Relaxed structures from a DFT study of these cases:
- the step along [3-31] on the (110) surface of MoSi2; C11b structure, unreconstructed, one layer high, from the vicinal (2 1 -3) surface with terraces 3.4 Å wide
- the (2 1 -3) surface of MoSi2; C11b structure, unreconstructed, vicinal to (110)

They can include metastable forms, forms that only their symmetry keeps from distorting, and reference structures, such as a clean host or a free molecule. Many lattices were held, and may come from another functional.

A slab (12 Mo and 24 Si atoms), relaxed in PBEsol:
36
Lattice="7.8178 0 0 -1.9566 4.0693 0 0 0 25.8" pbc="T T F"
Mo 3.903 1.84 6.131
Si 6.448 1.826 6.055
Si 1.332 1.804 6.186
Si 5.239 3.724 7.159
Si 2.617 3.759 7.173
Mo 0.009 3.719 7.314
Si 3.276 1.566 8.511
Mo 5.89 1.554 8.535
Si 0.652 1.54 8.551
Si 4.564 3.448 9.742
Si -0.64 3.427 9.76
Mo 1.958 3.438 9.777
Mo 0.006 1.243 11.038
Si 5.222 1.237 11.016
Si 2.609 1.253 11.032
Si -1.308 3.134 12.279
Si 1.309 3.123 12.264
Mo 3.908 3.129 12.271
Mo 1.953 0.941 13.529
Si 4.552 0.946 13.536
Si 7.17 0.935 13.521
Si 0.639 2.833 14.784
Si 3.253 2.816 14.768
Mo 5.855 2.827 14.762
Mo 3.903 0.631 16.023
Si 6.501 0.642 16.04
Si 1.298 0.621 16.058
Si 5.209 2.529 17.249
Mo -0.029 2.515 17.265
Si 2.585 2.504 17.289
Mo 5.852 0.35 18.486
Si 0.622 0.345 18.641
Si 3.244 0.31 18.627
Si 4.53 2.266 19.614
Si -0.587 2.244 19.745
Mo 1.958 2.23 19.669

A slab (9 Mo and 18 Si atoms), relaxed in PBEsol:
27
Lattice="7.8178 0 0 -1.9566 4.0693 0 0 0 22" pbc="T T F"
Si 6.446 0.576 6.032
Mo 3.901 0.584 6.108
Si 1.329 0.552 6.162
Si 5.235 2.472 7.136
Si 2.613 2.503 7.155
Mo 0.007 2.466 7.289
Si 0.65 0.288 8.528
Si 3.273 0.313 8.49
Mo 5.887 0.302 8.51
Si -0.644 2.18 9.737
Si 4.558 2.194 9.726
Mo 1.956 2.186 9.755
Mo 0 0 11
Si 2.603 0.009 11.006
Si 3.258 4.06 10.994
Mo 3.906 1.883 12.245
Si 1.303 1.875 12.274
Si 6.505 1.889 12.263
Mo -0.025 3.767 13.49
Si 2.589 3.756 13.51
Si 5.211 3.781 13.472
Mo 5.854 1.604 14.711
Si 3.248 1.567 14.845
Si 0.626 1.598 14.864
Si 4.532 3.517 15.838
Mo 1.96 3.485 15.892
Si -0.585 3.494 15.968
